Relaxed surfaces of Zn7Al20Mo9 (Fmmm)

Miller indices refer to the conventional cell with roughly a = 5.3 Å, b = 15.9 Å, c = 24.8 Å. A slab's termination, or an adsorbate's site, needn't be the most stable one. Unless it was free, the lattice is the bulk crystal's, which may come from another functional.

A (011) slab with H added as an adsorbate (Al40HMo18Zn14), relaxed in r2SCAN with the first 48 atoms held:
73
Lattice="5.3317 0 0 0 14.7521 0 0 0 25.8203" pbc="T T F"
Zn 2.666 0.675 5.881
Zn 2.666 5.57 5.893
Zn 2.666 10.489 5.88
Al 1.293 12.883 6.032
Al 4.039 12.883 6.032
Al 1.287 3.068 6.055
Al 4.044 3.068 6.055
Al 1.286 7.983 6.063
Al 4.046 7.983 6.063
Mo 0 0.556 6.239
Mo 0 5.49 6.208
Mo 0 10.408 6.203
Al 1.335 1.581 8.275
Al 3.997 1.581 8.275
Zn 0 4.037 8.325
Mo 2.666 4.034 8.335
Al 1.332 6.494 8.28
Al 3.999 6.494 8.28
Zn 0 8.94 8.328
Mo 2.666 8.97 8.299
Al 1.338 11.39 8.269
Al 3.994 11.39 8.269
Al 0 13.861 8.317
Mo 2.666 13.873 8.306
Zn 2.666 7.534 10.544
Al 1.333 9.986 10.548
Al 3.999 9.986 10.548
Mo 0 12.469 10.522
Al 1.333 0.149 10.559
Al 3.999 0.149 10.559
Mo 0 2.615 10.551
Al 2.666 2.629 10.559
Al 1.329 5.095 10.557
Al 4.002 5.095 10.557
Mo 0 7.53 10.552
Zn 2.666 12.426 10.561
Zn 0 1.168 12.815
Mo 2.666 1.186 12.759
Al 1.329 3.644 12.807
Al 4.002 3.644 12.807
Zn 0 6.087 12.789
Mo 2.666 6.087 12.789
Al 1.329 8.529 12.772
Al 4.002 8.529 12.772
Zn 0 11.006 12.764
Mo 2.666 10.987 12.82
Al 1.333 13.463 12.789
Al 3.999 13.463 12.789
Zn 2.661 4.672 15.007
Mo 5.327 4.65 15.031
Al 4.007 7.082 15.029
Al 2.671 9.57 15.013
Al 1.337 12.064 15.038
Zn 2.668 14.539 15.008
Al 1.328 2.21 15.061
Al 3.995 2.211 15.059
Al 1.327 7.108 15.059
Mo 0.002 9.578 15.054
Al 4.002 12.053 15.056
Mo 0.002 14.476 15.052
Mo 2.66 3.221 17.113
Mo 2.633 8.188 17.119
Mo 2.67 13.056 17.131
Al 1.386 0.755 17.316
Al 3.95 0.759 17.315
Al 1.357 5.612 17.279
Al 3.928 5.645 17.289
Al 1.4 10.593 17.291
Al 3.977 10.56 17.326
Zn 5.324 3.126 17.447
Al 0.003 13.03 17.448
Zn 5.29 7.953 17.45
H 1.579 9.021 18.348

A (011) slab with N added as an adsorbate (Al40Mo18NZn14), relaxed in r2SCAN with the first 48 atoms held:
73
Lattice="5.3317 0 0 0 14.7521 0 0 0 25.8203" pbc="T T F"
Zn 0 3.136 5.87
Zn 0 8.015 5.867
Al 0 13.02 5.884
Al 1.382 0.75 6.011
Al 3.95 0.75 6.011
Al 1.38 5.635 6.033
Al 3.952 5.635 6.033
Al 1.379 10.541 6.019
Al 3.953 10.541 6.019
Mo 2.666 3.215 6.198
Mo 2.666 8.15 6.226
Mo 2.666 13.056 6.182
Al 1.331 2.212 8.257
Al 4 2.212 8.257
Mo 0 4.651 8.287
Zn 2.666 4.676 8.308
Al 1.329 7.107 8.269
Al 4.003 7.107 8.269
Mo 0 9.577 8.288
Al 2.666 9.571 8.314
Al 1.333 12.051 8.267
Al 3.999 12.051 8.267
Mo 0 14.472 8.269
Zn 2.666 14.534 8.315
Zn 0 1.168 10.506
Al 1.329 3.644 10.514
Al 4.002 3.644 10.514
Zn 0 6.087 10.531
Mo 2.666 6.087 10.531
Al 1.329 8.529 10.548
Al 4.002 8.529 10.548
Mo 2.666 10.987 10.501
Al 1.333 13.463 10.531
Al 3.999 13.463 10.531
Mo 2.666 1.186 10.561
Zn 0 11.006 10.556
Al 1.333 0.149 12.761
Al 3.999 0.149 12.761
Mo 0 2.615 12.77
Al 2.666 2.629 12.761
Al 1.329 5.095 12.763
Al 4.002 5.095 12.763
Mo 0 7.53 12.769
Zn 2.666 7.534 12.776
Al 1.333 9.986 12.773
Al 3.999 9.986 12.773
Zn 2.666 12.426 12.759
Mo 0 12.469 12.799
Al 4.009 1.558 15.016
Zn 0.021 4.013 15.004
Mo 2.683 4.037 14.994
Al 3.986 6.523 15.021
Mo 2.659 8.958 15.047
Zn 5.322 8.952 14.974
Al 1.34 11.406 15.042
Al 3.994 11.405 15.048
Al 0.004 13.848 15.008
Mo 2.668 13.875 15.004
Al 1.345 1.586 15.058
Al 1.341 6.492 15.065
Mo 5.33 0.546 17.063
Mo 0.012 10.418 17.096
Al 4.012 2.945 17.236
Mo 5.133 5.49 17.207
Al 1.256 8.089 17.222
Al 1.257 2.998 17.349
Al 1.296 12.901 17.308
Al 4.046 12.901 17.301
Al 4.003 8.206 17.389
Zn 2.655 0.619 17.468
Zn 2.671 10.574 17.459
Zn 2.365 5.404 17.609
N 3.981 6.489 18.191

A (011) slab with N added as an adsorbate (Al40Mo18NZn14), relaxed in r2SCAN with the first 48 atoms held:
73
Lattice="5.3317 0 0 0 14.7521 0 0 0 25.8203" pbc="T T F"
Zn 2.666 0.675 5.881
Zn 2.666 5.57 5.893
Zn 2.666 10.489 5.88
Al 1.293 12.883 6.032
Al 4.039 12.883 6.032
Al 1.287 3.068 6.055
Al 4.044 3.068 6.055
Al 1.286 7.983 6.063
Al 4.046 7.983 6.063
Mo 0 0.556 6.239
Mo 0 5.49 6.208
Mo 0 10.408 6.203
Al 1.335 1.581 8.275
Al 3.997 1.581 8.275
Zn 0 4.037 8.325
Mo 2.666 4.034 8.335
Al 1.332 6.494 8.28
Al 3.999 6.494 8.28
Zn 0 8.94 8.328
Mo 2.666 8.97 8.299
Al 1.338 11.39 8.269
Al 3.994 11.39 8.269
Al 0 13.861 8.317
Mo 2.666 13.873 8.306
Zn 2.666 7.534 10.544
Al 1.333 9.986 10.548
Al 3.999 9.986 10.548
Mo 0 12.469 10.522
Al 1.333 0.149 10.559
Al 3.999 0.149 10.559
Mo 0 2.615 10.551
Al 2.666 2.629 10.559
Al 1.329 5.095 10.557
Al 4.002 5.095 10.557
Mo 0 7.53 10.552
Zn 2.666 12.426 10.561
Zn 0 1.168 12.815
Mo 2.666 1.186 12.759
Al 1.329 3.644 12.807
Al 4.002 3.644 12.807
Zn 0 6.087 12.789
Mo 2.666 6.087 12.789
Al 1.329 8.529 12.772
Al 4.002 8.529 12.772
Zn 0 11.006 12.764
Mo 2.666 10.987 12.82
Al 1.333 13.463 12.789
Al 3.999 13.463 12.789
Al 1.32 2.186 15.045
Mo 0.017 4.645 15.042
Zn 2.686 4.698 15.023
Al 1.337 7.127 15.016
Al 2.666 9.584 15.012
Mo 5.33 9.574 15.016
Al 3.995 12.034 15.047
Zn 2.658 14.52 14.983
Al 4.009 2.213 15.084
Al 4.009 7.104 15.059
Al 1.331 12.034 15.052
Mo 5.326 14.483 15.077
Mo 2.659 8.153 17.075
Mo 2.666 13.051 17.115
Mo 2.478 3.208 17.227
Al 1.349 5.761 17.249
Al 3.931 0.638 17.257
Al 1.368 10.518 17.323
Al 3.956 10.519 17.33
Al 1.348 0.533 17.427
Al 3.921 5.704 17.357
Zn 5.316 8.07 17.481
Al 5.324 12.909 17.456
Zn 5.046 3.292 17.62
N 1.335 2.237 18.247

A (011) slab with N added as an adsorbate (Al40Mo18NZn14), relaxed in r2SCAN with the first 48 atoms held:
73
Lattice="5.3317 0 0 0 14.7521 0 0 0 25.8203" pbc="T T F"
Zn 2.666 0.675 5.881
Zn 2.666 5.57 5.893
Zn 2.666 10.489 5.88
Al 1.293 12.883 6.032
Al 4.039 12.883 6.032
Al 1.287 3.068 6.055
Al 4.044 3.068 6.055
Al 1.286 7.983 6.063
Al 4.046 7.983 6.063
Mo 0 0.556 6.239
Mo 0 5.49 6.208
Mo 0 10.408 6.203
Al 1.335 1.581 8.275
Al 3.997 1.581 8.275
Zn 0 4.037 8.325
Mo 2.666 4.034 8.335
Al 1.332 6.494 8.28
Al 3.999 6.494 8.28
Zn 0 8.94 8.328
Mo 2.666 8.97 8.299
Al 1.338 11.39 8.269
Al 3.994 11.39 8.269
Al 0 13.861 8.317
Mo 2.666 13.873 8.306
Zn 2.666 7.534 10.544
Al 1.333 9.986 10.548
Al 3.999 9.986 10.548
Mo 0 12.469 10.522
Al 1.333 0.149 10.559
Al 3.999 0.149 10.559
Mo 0 2.615 10.551
Al 2.666 2.629 10.559
Al 1.329 5.095 10.557
Al 4.002 5.095 10.557
Mo 0 7.53 10.552
Zn 2.666 12.426 10.561
Zn 0 1.168 12.815
Mo 2.666 1.186 12.759
Al 1.329 3.644 12.807
Al 4.002 3.644 12.807
Zn 0 6.087 12.789
Mo 2.666 6.087 12.789
Al 1.329 8.529 12.772
Al 4.002 8.529 12.772
Zn 0 11.006 12.764
Mo 2.666 10.987 12.82
Al 1.333 13.463 12.789
Al 3.999 13.463 12.789
Al 3.987 2.229 15.043
Mo 0.001 4.647 15.027
Zn 2.665 4.693 15.015
Al 1.333 7.095 15.044
Al 4.008 7.095 15.046
Mo 0.008 9.587 15.045
Al 2.677 9.554 14.993
Al 4.011 12.028 15.028
Zn 2.659 14.564 15.021
Al 1.321 2.215 15.069
Al 1.323 12.045 15.077
Mo 5.327 14.464 15.055
Mo 2.666 3.225 17.111
Mo 2.665 8.136 17.083
Mo 2.801 13.052 17.215
Al 3.987 0.845 17.294
Al 1.376 5.636 17.301
Al 3.949 5.634 17.295
Al 1.398 10.426 17.261
Al 1.411 0.801 17.351
Al 3.997 10.362 17.445
Zn 0.009 3.189 17.466
Zn 5.331 7.958 17.486
Al 0.23 13.135 17.53
N 4.134 12.114 18.173
